Relaxed point defects in Li2ZnSe2 (P42/nmc)

Each is one defect in a periodic cell, named by the atoms that it adds and removes. Nearby atoms may have rearranged, and its site needn't be the most stable one. Unless it was free, the lattice is the bulk crystal's, which may come from another functional.

One Se vacancy (Li32Se31Zn16, charge +2), loosely relaxed in r2SCAN+rVV10:
79
Lattice="8.1989 8.1989 0 -8.1989 8.1989 0 0 0 11.6529" pbc="T T T"
Zn 0.002 8.285 0.028
Zn 0 12.215 0.028
Se -4.106 6.15 1.367
Se 4.093 6.148 1.367
Se -4.261 10.248 1.357
Se 4.26 10.248 1.355
Se -0.016 6.244 1.528
Se -0.008 10.251 1.466
Se -0.015 14.255 1.527
Li -2.15 10.248 2.693
Li 2.144 10.248 2.682
Li 6.06 6.083 2.769
Li -2.14 6.216 2.768
Li 2.118 6.22 2.753
Li 2.117 14.276 2.754
Li -2.035 2.05 2.908
Li 2.02 2.053 2.894
Li -4.085 4.091 2.979
Li -4.108 8.21 2.98
Li 4.114 8.207 2.978
Li -4.107 12.287 2.979
Li 0.002 8.325 3.185
Li 0.003 12.174 3.185
Li -0.002 4.677 3.566
Li -0.002 15.826 3.559
Se -2.119 4.086 4.418
Se 2.119 4.088 4.406
Se -6.081 8.211 4.407
Se -2.101 8.221 4.4
Se 2.107 8.22 4.395
Se 6.08 8.211 4.418
Se -2.099 12.277 4.401
Se 2.107 12.276 4.395
Zn -2.085 6.194 5.818
Zn 2.089 6.193 5.81
Zn -2.081 10.248 5.847
Zn 2.07 10.249 5.843
Zn -2.083 14.303 5.818
Zn 2.087 14.305 5.81
Zn -6.112 10.249 5.854
Zn 6.1 10.248 5.863
Se -0.003 2.05 7.179
Se -4.1 6.148 7.244
Se 0.004 6.169 7.176
Se 4.1 6.151 7.244
Se -0.002 10.248 7.216
Se 0.004 14.328 7.177
Se -4.11 10.249 7.291
Se 4.101 10.249 7.293
Li 0.008 4.105 8.463
Li -8.19 8.195 8.463
Li -4.104 4.112 8.589
Li 4.111 4.113 8.587
Li -4.087 8.186 8.587
Li 0.008 8.203 8.554
Li 4.094 8.188 8.588
Li 0.008 12.294 8.555
Li 6.145 6.146 8.85
Li -2.054 6.154 8.849
Li -1.979 2.051 8.88
Li 1.964 2.05 8.883
Li -6.146 6.146 8.852
Li 2.052 6.153 8.851
Li -2.033 10.248 8.919
Li 2.023 10.249 8.922
Se -2.006 4.101 10.239
Se 2.011 4.099 10.241
Se -6.186 8.2 10.241
Se 6.192 8.2 10.238
Se -2.031 8.182 10.255
Se 2.035 8.182 10.26
Se -2.031 12.316 10.254
Se 2.033 12.316 10.26
Zn 0.003 4.806 11.335
Zn 0.004 15.694 11.334
Zn -4.101 4.121 11.627
Zn 4.111 4.118 11.627
Zn -4.088 8.179 11.626
Zn 4.099 8.177 11.628

One Se vacancy (Li32Se31Zn16, charge -2), relaxed in r2SCAN+rVV10:
79
Lattice="8.1989 8.1989 0 -8.1989 8.1989 0 0 0 11.6529" pbc="T T T"
Zn -4.059 8.183 0.033
Zn 4.058 8.17 0.028
Zn -4.061 12.314 0.034
Zn 4.057 12.324 0.028
Zn 0.004 8.273 0.057
Zn 0.004 12.254 0.064
Zn -0.02 0.032 0.488
Li -1.585 2.052 0.502
Li 1.561 2.066 0.463
Zn -0.045 4.083 0.508
Se 4.227 10.247 1.44
Se -4.09 6.149 1.473
Se 4.103 6.148 1.474
Se 0.016 6.4 1.529
Se -4.26 10.248 1.457
Se -0.01 10.262 1.5
Se 0.014 14.12 1.536
Li -2.023 6.157 2.828
Li 2.04 6.165 2.835
Li -2.127 10.25 2.755
Li 2.112 10.249 2.754
Li -2.031 14.335 2.829
Li 2.048 14.327 2.835
Li 0.006 0.166 3.02
Li 0.005 3.871 3.033
Li -3.972 4.005 3.129
Li 3.999 4.021 3.134
Li -4.198 8.275 3.134
Li 4.224 8.29 3.13
Li 0.009 8.259 3.188
Li 0.009 12.251 3.188
Se -1.973 4.136 4.483
Se 1.988 4.133 4.475
Se -6.209 8.166 4.472
Se -2.095 8.215 4.468
Se 2.115 8.215 4.467
Se 6.225 8.161 4.479
Se -2.094 12.282 4.466
Se 2.116 12.28 4.465
Zn -2.016 2.048 5.791
Zn 2.012 2.049 5.789
Zn -2.041 6.12 5.883
Zn 2.034 6.117 5.873
Zn -6.165 6.181 5.871
Zn 6.158 6.177 5.881
Zn -2.077 10.248 5.854
Zn 2.064 10.248 5.855
Se 4.11 10.249 7.247
Se 0 2.05 7.308
Se 4.094 6.143 7.289
Se -4.105 6.156 7.289
Se 0.001 6.152 7.335
Se -0.004 10.249 7.268
Se -4.115 10.25 7.254
Se 0.001 14.34 7.334
Li -4.095 4.095 8.61
Li 4.085 4.091 8.63
Li -4.112 8.209 8.626
Li 0.004 8.21 8.642
Li 4.105 8.205 8.609
Li 0.003 12.287 8.645
Li 0.001 0.009 8.733
Li 0.002 4.087 8.736
Li -6.115 10.249 8.877
Li 6.095 10.248 8.869
Li -2.081 10.251 8.891
Li 2.07 10.251 8.886
Li -2.069 6.146 8.955
Li 2.057 6.135 8.964
Li -6.141 6.162 8.959
Li 6.129 6.154 8.954
Se -2.117 4.084 10.257
Se 2.104 4.079 10.278
Se -6.091 8.217 10.273
Se -2.035 8.226 10.266
Se 2.036 8.225 10.259
Se 6.081 8.214 10.258
Se -2.034 12.277 10.27
Se 2.033 12.277 10.263

One interstitial Se atom (Li32Se33Zn16, charge -2), loosely relaxed in r2SCAN+rVV10:
81
Lattice="8.1989 8.1989 0 -8.1989 8.1989 0 0 0 11.6529" pbc="T T T"
Zn -4.127 4.158 0.031
Zn 4.08 8.142 0.03
Zn 0.213 8.141 0.084
Zn 0.215 12.354 0.084
Zn -3.638 8.459 0.237
Zn -3.621 12.034 0.236
Li -6.071 10.308 0.55
Se -0.173 2.049 1.32
Se 4.111 6.057 1.419
Se -4.092 6.24 1.419
Se 4.075 10.249 1.433
Se 0.014 6.14 1.541
Se 0.082 10.248 1.484
Se 0.019 14.357 1.534
Se -4.097 10.253 2.04
Li 2.083 6.048 2.819
Li -2.05 6.189 2.808
Li -6.116 6.25 2.82
Li 6.084 10.249 2.818
Li -2.045 14.309 2.804
Li -1.904 10.247 2.912
Li 2.091 10.25 2.86
Li 0.058 0.136 3.035
Li 0.052 3.965 3.039
Li -4.073 4.146 3.034
Li 4.129 8.152 3.032
Li 0.086 8.171 3.075
Li 0.086 12.326 3.071
Li -4.11 8.226 3.392
Li -4.11 12.279 3.39
Se -2.042 4.104 4.412
Se -1.925 8.165 4.438
Se 2.12 8.191 4.432
Se 6.16 8.195 4.412
Se -1.925 12.333 4.435
Se 2.115 12.309 4.433
Se 1.96 4.154 4.501
Se -6.239 8.14 4.503
Zn -2.035 2.05 5.834
Zn 6.081 6.14 5.846
Zn -2.113 6.157 5.848
Zn -6.128 10.246 5.784
Zn 2.035 10.249 5.824
Zn -2.004 10.251 5.822
Zn 1.959 6.14 5.858
Zn 1.954 14.358 5.859
Se -4.042 10.247 7.035
Se -0.038 2.053 7.244
Se -0.095 6.255 7.235
Se 0.037 10.249 7.248
Se 4.097 10.246 7.214
Se -0.102 14.238 7.227
Se 4.04 6.061 7.284
Se -4.158 6.236 7.28
Li -4.129 4.128 8.528
Li -0.123 4.184 8.502
Li 8.08 8.115 8.484
Li 4.073 8.167 8.534
Li 3.689 3.907 8.634
Li -4.515 8.385 8.635
Li 0.005 8.256 8.653
Li 0.002 12.241 8.651
Li 1.927 6.271 8.821
Li 1.923 14.217 8.813
Li 6.057 6.08 8.912
Li -2.147 6.22 8.91
Li 2.081 10.247 8.854
Li 6.091 10.248 8.89
Li -2.224 10.248 9.152
Li 1.514 2.046 9.429
Se -2.215 4.117 10.185
Se 1.6 4.414 10.208
Se -6.606 7.875 10.195
Se 5.993 8.182 10.187
Se 2.12 8.255 10.231
Se 2.119 12.239 10.23
Se -1.742 8.076 10.372
Se -4.422 10.249 10.418
Se -1.739 12.421 10.371
Zn -0.269 4.245 11.633
Zn 7.945 8.054 11.629

One interstitial Se atom (Li32Se33Zn16, charge -1, atomic moments summing to 0.7 μB), loosely relaxed in r2SCAN+rVV10:
81
Lattice="8.1989 8.1989 0 -8.1989 8.1989 0 0 0 11.6529" pbc="T T T"
Zn -4.128 4.147 0.108
Zn 4.139 4.147 0.129
Zn -0.068 4.171 0.092
Zn 3.994 8.223 0.096
Zn 0.003 12.322 0.096
Zn -3.499 8.237 0.321
Zn 0.405 8.224 0.277
Zn 7.691 8.193 0.271
Se 0.023 2.084 1.497
Se 4.083 6.182 1.515
Se 4.079 10.285 1.502
Se -0.011 14.36 1.549
Se 0.084 6.138 1.588
Se -4.103 6.182 1.571
Se -4.176 10.285 1.578
Se 0.084 10.318 1.59
Li -2.042 2.077 2.795
Li -2.024 6.17 2.848
Li -2.054 10.281 2.798
Li -6.159 6.195 2.917
Li 2.09 6.175 2.935
Li 6.139 6.175 2.852
Li 2.093 10.281 2.931
Li 0.123 4.026 3.122
Li -4.078 4.147 3.14
Li 4.125 8.237 3.14
Li 0.125 0.172 3.188
Li 4.025 4.048 3.162
Li 0.004 8.235 3.216
Li -4.216 8.314 3.153
Li 0.027 12.337 3.155
Se -1.994 4.106 4.382
Se -2.057 12.331 4.385
Se 2.053 4.248 4.505
Se -2.092 8.222 4.512
Se 2.087 8.239 4.498
Se 6.191 8.228 4.461
Se 2.071 12.295 4.466
Se -6.15 8.155 4.653
Zn -2.113 2.113 5.835
Zn 1.985 2.22 5.776
Zn 6.089 6.125 5.847
Zn -1.952 6.026 5.909
Zn 2.027 6.189 5.945
Zn 2.039 10.272 5.914
Zn -1.938 10.398 5.884
Zn 1.966 14.233 5.957
Li -4.099 8.21 6.153
Se -4.081 10.463 7.088
Se -0.076 2.261 7.188
Se -4.067 5.993 7.173
Se 0.012 6.233 7.333
Se 4.106 6.184 7.319
Se 0.033 10.246 7.306
Se 4.102 10.267 7.296
Se -0.116 14.179 7.251
Li 7.899 8.229 8.03
Li 4.127 4.129 8.645
Li 4.063 8.226 8.62
Li -0.096 4.211 8.676
Li 0.008 8.238 8.706
Li -0.053 12.233 8.716
Li 4.103 12.288 8.66
Li -6.106 10.085 8.804
Li 2.046 6.103 8.976
Li 2.049 10.304 8.976
Li -2.013 2.111 9.059
Li -5.999 6.397 9.128
Li -2.043 14.331 9.059
Li -2.613 9.949 9.237
Li -2.645 6.544 9.285
Se -4.535 8.335 9.862
Se -7.25 8.271 10.069
Se 2.12 8.203 10.24
Se 2.05 3.998 10.323
Se -2.102 4.249 10.322
Se 5.882 8.221 10.307
Se -2.077 12.211 10.335
Se 2.046 12.389 10.314
Se -1.507 8.245 10.613
Li -6.108 9.887 11.641

Se in place of one Li atom (Li31Se33Zn16, charge +1), loosely relaxed in r2SCAN+rVV10:
80
Lattice="8.1989 8.1989 0 -8.1989 8.1989 0 0 0 11.6529" pbc="T T T"
Se -0.064 2.116 1.176
Se -0.013 14.223 1.296
Se -4.195 6.169 1.435
Se -0.009 6.167 1.425
Se 4.164 6.16 1.419
Se -4.125 10.239 1.396
Se -0.005 10.185 1.388
Se 4.107 10.245 1.388
Li 1.974 2.24 2.582
Li -2.032 2.186 2.669
Li -2.099 6.193 2.701
Li 2.081 6.177 2.702
Li -2.06 10.193 2.704
Li 2.053 10.192 2.705
Li -1.942 14.376 2.755
Li 1.902 14.413 2.782
Li 0.01 12.248 2.939
Li -0.012 4.124 3.016
Li -4.18 8.228 3.006
Li 4.185 8.218 2.954
Li -4.06 12.31 3.04
Li 4.063 12.321 3.035
Li 0.012 8.196 3.104
Se 0.071 0.495 3.64
Se -2.061 4.118 4.367
Se 2.057 4.097 4.36
Se -2.122 8.194 4.39
Se 2.16 8.181 4.379
Se -2.004 12.243 4.357
Se 2.018 12.234 4.364
Se 6.122 8.191 4.675
Se -6.049 8.138 4.776
Zn 2.053 6.143 5.787
Zn -2.044 6.159 5.798
Zn -2.043 10.225 5.811
Zn 2.042 10.212 5.803
Zn 2.074 2.247 5.945
Zn -2.071 2.263 5.941
Zn -2.027 14.062 5.926
Zn 2.045 14.038 5.951
Se -4.089 6.125 7.232
Se 0.009 6.146 7.189
Se 4.108 6.133 7.206
Se 0.003 10.218 7.21
Se 4.078 10.256 7.245
Se -0.001 2.084 7.268
Se -4.071 10.271 7.258
Se -0.001 14.303 7.28
Li 0.007 4.134 8.602
Li -8.191 8.201 8.581
Li -4.12 8.191 8.573
Li 0.009 8.179 8.573
Li 4.136 8.184 8.563
Li 0.007 12.241 8.61
Li -4.079 12.306 8.605
Li 4.084 12.288 8.606
Li 2.06 6.15 8.846
Li -2.054 6.153 8.852
Li -2.053 10.209 8.88
Li 2.052 10.212 8.874
Li -2.057 14.312 8.942
Li -2.062 2.064 8.956
Li 2.055 2.069 8.96
Li 2.054 14.319 8.959
Se -2.078 4.147 10.228
Se 2.076 4.145 10.235
Se -6.147 8.19 10.226
Se -2.052 8.17 10.224
Se 2.057 8.17 10.218
Se 6.145 8.179 10.214
Se -2.062 12.237 10.214
Se 2.062 12.239 10.217
Zn -4.123 4.126 11.649
Zn -0.003 4.232 11.566
Zn -4.093 8.181 11.626
Zn 0.005 8.173 11.627
Zn 4.102 8.188 11.618
Zn -0.003 12.229 11.613
Zn -4.072 12.312 11.644
Zn -0.003 16.295 11.644

Se in place of one Li atom (Li31Se33Zn16, charge +3), loosely relaxed in r2SCAN+rVV10:
80
Lattice="8.1989 8.1989 0 -8.1989 8.1989 0 0 0 11.6529" pbc="T T T"
Zn -4.091 4.105 0.009
Zn -4.087 12.296 0.008
Se -0.001 2.136 1.332
Se 0.001 14.252 1.33
Se -4.142 6.16 1.394
Se -0.006 6.219 1.436
Se 4.135 6.157 1.393
Se -4.139 10.24 1.393
Se -0.005 10.179 1.434
Se 4.133 10.243 1.393
Li -2.045 2.196 2.728
Li 2.039 2.19 2.73
Li -2.094 6.229 2.704
Li 2.086 6.223 2.704
Li -2.092 10.17 2.704
Li 2.085 10.176 2.706
Li -2.042 14.204 2.727
Li 2.036 14.21 2.731
Li 4.205 8.2 2.929
Li -4.095 4.105 3.017
Li 0.01 4.212 3.026
Li -4.203 8.201 2.951
Li 0.011 12.185 3.025
Li -4.094 12.295 3.017
Li 0.008 8.2 3.214
Se 8.181 8.202 3.284
Se -2.041 4.166 4.355
Se 2.057 4.161 4.36
Se -2.181 8.199 4.393
Se 2.201 8.199 4.395
Se -2.04 12.233 4.354
Se 2.056 12.238 4.361
Se -6.22 8.201 4.607
Se 6.215 8.202 4.598
Zn -2.052 6.19 5.806
Zn 2.046 6.187 5.804
Zn -2.052 10.209 5.806
Zn 2.046 10.212 5.804
Zn -2.039 2.428 5.979
Zn 2.036 2.393 5.962
Zn -2.037 13.97 5.979
Zn 2.036 14.005 5.964
Se -4.115 6.15 7.218
Se 0 6.15 7.196
Se 4.115 6.15 7.222
Se -4.115 10.248 7.219
Se 0 10.247 7.196
Se 4.116 10.248 7.222
Se -0.003 2.065 7.256
Se -0.001 14.334 7.255
Li -4.093 4.105 8.591
Li 0.007 4.124 8.596
Li -8.196 8.199 8.6
Li -4.113 8.198 8.58
Li 0.002 8.198 8.557
Li 4.133 8.199 8.592
Li -4.09 12.292 8.591
Li 0.007 12.274 8.594
Li 2.056 2.056 8.948
Li -6.143 6.142 8.95
Li -2.039 6.158 8.873
Li 2.027 6.161 8.875
Li -2.039 10.238 8.872
Li 2.027 10.235 8.875
Li -2.057 2.057 8.962
Li 6.142 6.142 8.961
Se -6.154 8.199 10.241
Se -2.053 8.198 10.215
Se 2.052 8.198 10.221
Se -2.043 12.271 10.25
Se -2.043 4.125 10.254
Se 2.048 4.117 10.262
Se 6.16 8.199 10.251
Se 2.049 12.278 10.26
Zn -0.003 4.341 11.579
Zn -8.19 8.189 11.601
Zn -4.08 8.2 11.62
Zn -0.002 8.2 11.61
Zn 4.085 8.2 11.622
Zn -0.003 12.062 11.58

Se in place of one Li atom (Li31Se33Zn16, charge -1), loosely relaxed in r2SCAN+rVV10:
80
Lattice="8.1989 8.1989 0 -8.1989 8.1989 0 0 0 11.6529" pbc="T T T"
Zn -0.002 0.001 0.043
Se -0.033 2.152 1.222
Se -0.032 14.246 1.22
Se 4.137 6.148 1.408
Se -4.219 6.162 1.432
Se -0.015 6.154 1.378
Se -4.219 10.237 1.432
Se -0.015 10.243 1.378
Se 4.135 10.252 1.407
Li -2.077 6.108 2.712
Li 2.039 6.116 2.725
Li 6.296 6.383 2.749
Li 6.292 10.022 2.749
Li -2.077 10.291 2.712
Li 2.038 10.283 2.727
Li -6.428 6.496 2.81
Li -6.428 9.909 2.816
Li -3.935 8.2 2.899
Li 3.938 8.2 2.917
Li 0.01 4.017 2.978
Li -0.005 8.199 2.989
Li 0.011 12.383 2.978
Li -4.107 4.106 3.063
Li 4.094 4.094 3.062
Se -7.945 8.198 4.148
Se -2.027 4.091 4.378
Se 2.035 4.091 4.393
Se -1.984 8.2 4.389
Se 1.984 8.198 4.381
Se -2.026 12.307 4.378
Se 2.035 12.306 4.395
Se 5.725 8.201 4.507
Se -5.511 8.198 4.724
Zn -2.068 2.071 5.821
Zn -2.038 6.131 5.797
Zn 2.036 6.14 5.793
Zn 6.13 6.13 5.82
Zn -2.038 10.269 5.797
Zn 2.037 10.256 5.793
Zn 2.105 2.138 5.895
Zn 2.105 14.258 5.895
Se 0.002 2.057 7.236
Se 4.072 6.135 7.237
Se 0.001 6.159 7.228
Se 0.001 10.237 7.228
Se 4.073 10.262 7.237
Se 0.003 14.34 7.236
Se -4.032 6.091 7.296
Se -4.031 10.306 7.296
Li 0.001 4.109 8.568
Li 4.107 4.13 8.617
Li -8.186 8.199 8.581
Li -4.09 8.199 8.564
Li 0.005 8.198 8.585
Li 4.12 8.198 8.561
Li 0.002 12.288 8.567
Li 4.107 12.267 8.617
Li 2.054 6.169 8.85
Li 2.054 10.228 8.849
Li -2.057 2.063 8.892
Li 2.059 2.067 8.909
Li -2.046 6.161 8.887
Li -2.045 10.236 8.887
Li -2.056 14.334 8.892
Li 2.059 14.331 8.91
Se -2.083 4.132 10.209
Se 2.066 4.145 10.197
Se -6.144 8.199 10.208
Se -2.05 8.198 10.244
Se 2.058 8.199 10.224
Se 6.143 8.199 10.202
Se -2.083 12.264 10.208
Se 2.066 12.252 10.197
Zn -0.008 4.131 11.57
Zn -4.116 8.2 11.633
Zn 0.014 8.198 11.637
Zn 4.12 8.2 11.627
Zn -0.008 12.265 11.57
Zn 4.082 4.088 11.652
Zn 4.082 12.311 11.651

Se in place of one Li atom (Li31Se33Zn16, charge -3), loosely relaxed in r2SCAN+rVV10:
80
Lattice="8.1989 8.1989 0 -8.1989 8.1989 0 0 0 11.6529" pbc="T T T"
Zn -4.111 4.157 0.05
Zn -4.153 8.199 0.03
Zn -4.11 12.243 0.05
Zn 7.723 8.202 0.438
Se 0.097 2.517 0.99
Se 0.087 13.888 0.996
Se 4.113 6.124 1.407
Se 4.112 10.274 1.406
Se -4.273 6.184 1.502
Se 0.029 6.286 1.466
Se 0.029 10.111 1.467
Se -4.27 10.214 1.501
Li -1.839 2.2 2.392
Li -1.842 14.205 2.408
Li -2.097 6.196 2.674
Li -2.095 10.202 2.676
Li 1.4 14.911 2.743
Li 1.402 1.505 2.753
Li 2.121 6.209 2.798
Se 7.275 8.204 2.792
Li 2.12 10.188 2.799
Li 0.079 4.135 2.882
Li 0.079 12.265 2.883
Li -4.135 4.149 3.104
Li -4.112 8.199 3.128
Li 0.081 8.199 3.145
Li -4.134 12.248 3.103
Li 4.65 8.207 3.204
Se -1.975 4.143 4.338
Se -1.976 12.253 4.339
Se 2.008 4.096 4.411
Se -2.003 8.198 4.387
Se 2.168 8.198 4.423
Se 2.008 12.297 4.411
Se -5.993 8.197 4.615
Se 5.607 8.198 5.492
Zn 2.091 6.099 5.815
Zn -2.034 6.152 5.796
Zn -2.034 10.244 5.797
Zn 2.091 10.295 5.817
Zn 2.077 2.081 5.863
Zn -1.892 2.208 5.851
Zn -1.895 14.188 5.852
Zn 2.076 14.311 5.861
Se -4.055 6.213 7.242
Se 0.016 6.202 7.221
Se -4.054 10.183 7.243
Se 0.016 10.194 7.223
Se 4.082 5.821 7.26
Se 4.084 10.575 7.262
Se 0.074 2.129 7.358
Se 0.073 14.268 7.358
Li 4.518 8.198 7.682
Li 0.052 4.198 8.615
Li 0.035 8.198 8.646
Li 0.05 12.199 8.616
Li -4.08 4.267 8.666
Li -8.197 8.198 8.661
Li -4.19 8.198 8.677
Li -4.08 12.13 8.664
Li -2.058 6.247 8.804
Li 2.223 6.237 8.811
Li -2.059 10.148 8.805
Li 2.223 10.162 8.813
Li -2.111 2.145 8.989
Li 2.013 2.075 9.039
Li -2.112 14.252 8.991
Li 2.014 14.323 9.035
Se 2.146 4.248 10.158
Se -2.08 4.281 10.213
Se 2.025 8.199 10.228
Se 6.073 8.199 10.191
Se -2.081 12.115 10.211
Se 2.145 12.153 10.16
Se -6.164 8.198 10.295
Se -2.06 8.197 10.282
Zn 0.078 4.491 11.488
Zn 0.077 11.909 11.49
Zn 0.028 8.199 11.627
Zn 4.063 8.199 11.628

Se in place of one Li atom (Li31Se33Zn16, charge +2, atomic moments summing to 0.7 μB), loosely relaxed in r2SCAN+rVV10:
80
Lattice="8.1989 8.1989 0 -8.1989 8.1989 0 0 0 11.6529" pbc="T T T"
Zn -4.094 4.106 0
Zn -4.092 12.295 0
Se -0.009 2.158 1.251
Se -0.008 14.236 1.253
Se -4.161 6.164 1.409
Se -0.005 6.203 1.411
Se 4.149 6.159 1.404
Se -4.159 10.235 1.408
Se -0.005 10.194 1.41
Se 4.148 10.24 1.403
Li -1.985 2.155 2.705
Li 1.968 2.157 2.699
Li -2.087 6.217 2.69
Li 2.079 6.212 2.691
Li -2.086 10.181 2.69
Li 2.079 10.186 2.692
Li -1.983 14.246 2.706
Li 1.967 14.246 2.702
Li 4.212 8.2 2.947
Li -4.095 4.104 3.026
Li 0.007 4.179 2.977
Li -4.206 8.2 2.976
Li 0.007 12.219 2.977
Li -4.094 12.295 3.026
Li 0.009 8.199 3.153
Se -8.186 8.206 3.545
Se 2.042 4.148 4.355
Se -2.028 4.152 4.352
Se -2.163 8.199 4.386
Se 2.188 8.199 4.384
Se -2.028 12.246 4.352
Se 2.042 12.249 4.356
Se -6.159 8.199 4.749
Se 6.171 8.2 4.714
Zn -2.051 6.18 5.802
Zn 2.045 6.18 5.8
Zn -2.05 10.218 5.802
Zn 2.045 10.218 5.801
Zn -2.046 2.384 5.964
Zn 2.043 2.368 5.961
Zn -2.045 14.014 5.964
Zn 2.043 14.028 5.961
Se -4.1 6.14 7.227
Se 4.102 6.141 7.224
Se 0.001 6.163 7.193
Se 0.001 10.234 7.193
Se -4.099 10.258 7.227
Se 4.101 10.257 7.225
Se -0.003 2.087 7.272
Se -0.003 14.311 7.273
Li -4.094 4.101 8.601
Li 0.006 4.146 8.605
Li -8.193 8.199 8.594
Li -4.122 8.199 8.581
Li 0.005 8.199 8.572
Li 4.14 8.198 8.583
Li -4.093 12.296 8.6
Li 0.006 12.252 8.604
Li -2.051 6.172 8.86
Li 2.043 6.173 8.859
Li -2.05 10.225 8.86
Li 2.043 10.224 8.859
Li -2.058 2.072 8.967
Li 2.055 2.071 8.961
Li -2.058 14.326 8.967
Li 2.055 14.327 8.961
Se -2.064 4.155 10.23
Se 2.067 4.15 10.235
Se -6.149 8.199 10.231
Se -2.055 8.198 10.22
Se 2.058 8.199 10.221
Se 6.154 8.199 10.232
Se -2.064 12.242 10.229
Se 2.067 12.247 10.235
Zn -0.002 4.248 11.58
Zn -8.193 8.194 11.636
Zn -4.089 8.2 11.622
Zn 0.002 8.198 11.617
Zn 4.098 8.2 11.621
Zn -0.002 12.151 11.581

Se in place of one Li atom (Li31Se33Zn16, charge -2, atomic moments summing to 0.6 μB), loosely relaxed in r2SCAN+rVV10:
80
Lattice="8.1989 8.1989 0 -8.1989 8.1989 0 0 0 11.6529" pbc="T T T"
Zn -4.132 4.169 0.034
Zn -4.156 8.2 0.033
Zn -4.13 12.231 0.036
Zn 7.891 8.199 0.343
Se 0.118 2.417 1.041
Se 0.112 13.982 1.043
Se 4.076 6.112 1.382
Se 4.074 10.288 1.38
Se -4.246 6.184 1.5
Se -0.003 6.235 1.452
Se -4.243 10.215 1.5
Se -0.002 10.162 1.452
Li -1.893 2.204 2.365
Li -1.892 14.205 2.376
Li -2.097 6.188 2.708
Li -2.095 10.209 2.709
Li 1.639 1.653 2.762
Li 2.083 6.179 2.776
Li 2.082 10.22 2.778
Li 1.633 14.755 2.758
Li 0.051 4.109 2.927
Se 7.134 8.206 2.867
Li 0.05 12.289 2.927
Li 4.055 4.065 3.1
Li 0.076 8.199 3.098
Li 4.489 8.203 3.092
Li 4.053 12.334 3.1
Li -4.103 8.199 3.163
Se -2.001 4.12 4.35
Se 2.004 4.095 4.424
Se -1.989 8.198 4.392
Se 2.168 8.199 4.39
Se -2.001 12.275 4.351
Se 2.003 12.303 4.424
Se -6.046 8.199 4.595
Se 5.79 8.194 5.228
Zn -2.034 6.149 5.797
Zn 2.069 6.132 5.803
Zn -2.034 10.246 5.797
Zn 2.068 10.266 5.803
Zn 2.059 2.072 5.867
Zn -1.954 2.252 5.924
Zn -1.953 14.139 5.93
Zn 2.059 14.325 5.866
Se -4.067 6.184 7.241
Se 0.013 6.203 7.219
Se -4.066 10.213 7.242
Se 0.013 10.194 7.22
Se 4.092 5.94 7.257
Se 4.093 10.456 7.255
Se 0.045 2.112 7.364
Se 0.046 14.285 7.365
Li 4.778 8.198 7.77
Li -4.071 4.201 8.633
Li 0.054 4.199 8.602
Li -4.187 8.198 8.65
Li -4.071 12.195 8.634
Li 0.053 12.198 8.603
Li -8.185 8.199 8.685
Li 0.019 8.198 8.65
Li -2.069 6.239 8.816
Li 2.202 6.263 8.833
Li 2.202 10.134 8.833
Li -2.069 10.158 8.817
Li 2.037 2.072 9.014
Li -2.059 2.153 9.049
Li 2.038 14.325 9.013
Li -2.058 14.245 9.05
Se 2.136 4.232 10.145
Se 2.135 12.165 10.145
Se -2.08 4.274 10.23
Se 6.076 8.199 10.208
Se -2.079 12.123 10.23
Se -6.185 8.198 10.301
Se -2.091 8.198 10.278
Se 1.982 8.199 10.265
Zn 0.075 4.404 11.489
Zn 0.075 11.996 11.491
Zn -0.022 8.199 11.648
Zn 4.036 8.2 11.617

Li in place of one Se atom (Li33Se31Zn16, charge +3), relaxed in r2SCAN+rVV10:
80
Lattice="8.1989 8.1989 0 -8.1989 8.1989 0 0 0 11.6529" pbc="T T T"
Zn -0.007 8.3 0.036
Zn -0.006 12.198 0.036
Se 4.286 10.248 1.346
Se 4.101 6.124 1.393
Se -4.098 6.174 1.392
Se -4.232 10.248 1.369
Se -0.016 6.259 1.544
Se 0.04 10.249 1.475
Se -0.015 14.238 1.544
Li -2.112 10.248 2.7
Li 2.167 10.249 2.741
Li -6.088 6.097 2.775
Li -2.124 6.233 2.799
Li 2.111 6.2 2.775
Li -2.123 14.266 2.799
Li -6.146 10.248 2.911
Li -4.073 4.17 3.013
Li 4.126 8.128 3.013
Li -4.092 8.229 3.018
Li -4.092 12.268 3.018
Li 6.003 10.249 3.122
Li 0.021 8.327 3.198
Li 0.021 12.17 3.198
Li -0.003 4.598 3.506
Li -0.003 15.9 3.505
Se 2.117 4.086 4.413
Se -6.082 8.211 4.414
Se -2.078 8.223 4.416
Se 2.121 8.217 4.407
Se -2.078 12.275 4.416
Se 2.12 12.279 4.407
Se -2.11 4.104 4.453
Se 6.089 8.196 4.452
Zn -6.1 6.114 5.816
Zn -2.07 6.215 5.841
Zn 2.099 6.183 5.815
Zn -6.082 10.248 5.849
Zn 2.052 10.248 5.841
Zn -2.07 14.283 5.841
Zn -2.065 10.249 5.852
Zn 6.114 10.249 5.89
Se 0.02 2.049 7.174
Se 0.019 6.164 7.19
Se 0.006 10.248 7.229
Se 0.019 14.332 7.19
Se -4.088 6.15 7.253
Se 4.111 6.148 7.253
Se -4.094 10.248 7.292
Se 4.097 10.248 7.289
Li 0.07 4.095 8.449
Li -8.13 8.203 8.449
Li 0.006 8.198 8.545
Li 0.007 12.298 8.547
Li -4.067 8.187 8.585
Li 4.051 8.191 8.566
Li -4.067 12.31 8.585
Li 4.051 12.305 8.566
Li -1.992 2.049 8.739
Li 2.069 6.14 8.849
Li -6.129 6.158 8.849
Li -2.038 6.151 8.818
Li -2.038 14.345 8.818
Li 2.001 2.049 8.857
Li -2.022 10.248 8.934
Li 2.014 10.249 8.923
Se 2.03 4.082 10.243
Se -6.169 8.216 10.244
Se -1.981 4.1 10.257
Se -2.018 8.163 10.254
Se 2.029 8.176 10.255
Se 6.217 8.196 10.257
Se -2.017 12.334 10.255
Se 2.03 12.321 10.255
Zn 0.084 4.888 11.319
Zn 0.084 15.608 11.318
Li -1.906 2.049 11.586
Zn -4.166 4.215 11.63
Zn 4.031 8.083 11.63
Zn -4.063 8.201 11.632
Zn -4.064 12.296 11.633
